Relaxed crystal structures

LiGeI3 (R3c), relaxed in r2SCAN+rVV10:
{"group": "R3c", "cell": {"a": 7.364, "c": 20.617}, "sites": [["Li", "6a", 0, 0, 0.305], ["Ge", "6a", 0, 0, -0.0127], ["I", "18b", 1.0093, 0.3457, 0.0606]]}

SnI3F (R3m), relaxed in r2SCAN+rVV10:
{"group": "R3m", "cell": {"a": 12.334, "c": 4.293}, "sites": [["Sn", "3a", 0, 0, 0], ["F", "3a", 0, 0, 0.4991], ["I", "9b", 0.1247, 0.8753, 0.9941]]}

GeI3F (R3m), relaxed in r2SCAN+rVV10:
{"group": "R3m", "cell": {"a": 11.78, "c": 4.718}, "sites": [["Ge", "3a", 0, 0, 0], ["F", "3a", 0, 0, 0.37], ["I", "9b", 0.119, 0.881, 0.8764]]}

KGeI3 (Cc), relaxed in r2SCAN+rVV10:
{"group": "Cc", "cell": {"a": 4.5, "b": 14.483, "c": 11.448, "beta": 89.15}, "sites": [["K", "4a", 0, 0.2498, 0.25], ["Ge", "4a", 0.0627, 0.9925, 0.0145], ["I", "4a", 0.0068, 0.9369, 0.2482], ["I", "4a", 0.4912, 0.1324, 0.0525], ["I", "4a", 0.4917, 0.8561, 0.9546]]}

NaGeI3 (Cmc21), relaxed in r2SCAN+rVV10:
{"group": "Cmc2_1", "cell": {"a": 4.28, "b": 14.252, "c": 11.228}, "sites": [["Na", "4a", 0, 0.2451, 0], ["Ge", "4a", 0, 0.0171, 0.2852], ["I", "4a", 0, 0.0889, 0.5158], ["I", "4a", 0, 0.3472, 0.7081], ["I", "4a", 0, 0.3754, 0.3358]]}

RbGeI3 (Cc), relaxed in r2SCAN+rVV10:
{"group": "Cc", "cell": {"a": 4.603, "b": 14.545, "c": 11.709, "beta": 88.89}, "sites": [["Rb", "4a", 0, 0.2483, 0.25], ["Ge", "4a", 0.0796, 0.9937, 0.0134], ["I", "4a", 0.0111, 0.9478, 0.2431], ["I", "4a", 0.4935, 0.1331, 0.0432], ["I", "4a", 0.4931, 0.8577, 0.9598]]}

KGeI3 (P21), relaxed in r2SCAN+rVV10:
{"group": "P2_1", "cell": {"a": 4.471, "b": 11.456, "c": 7.614, "beta": 107.4}, "sites": [["K", "2a", 0.2558, 0.25, 0.4992], ["Ge", "2a", 0.0389, 0.0157, 0.9839], ["I", "2a", 0.9482, 0.2486, 0.8728], ["I", "2a", 0.6197, 0.0529, 0.264], ["I", "2a", 0.3401, 0.9551, 0.7132]]}

KGeI3 (Pnma), relaxed in r2SCAN+rVV10:
{"group": "Pnma", "cell": {"a": 10.174, "b": 4.407, "c": 16.342}, "sites": [["K", "4c", 0.0699, 0.25, 0.1724], ["Ge", "4c", 0.3378, 0.25, 0.9401], ["I", "4c", 0.2084, 0.25, 0.7863], ["I", "4c", 0.3358, 0.25, 0.5071], ["I", "4c", 0.4802, 0.25, 0.1132]]}
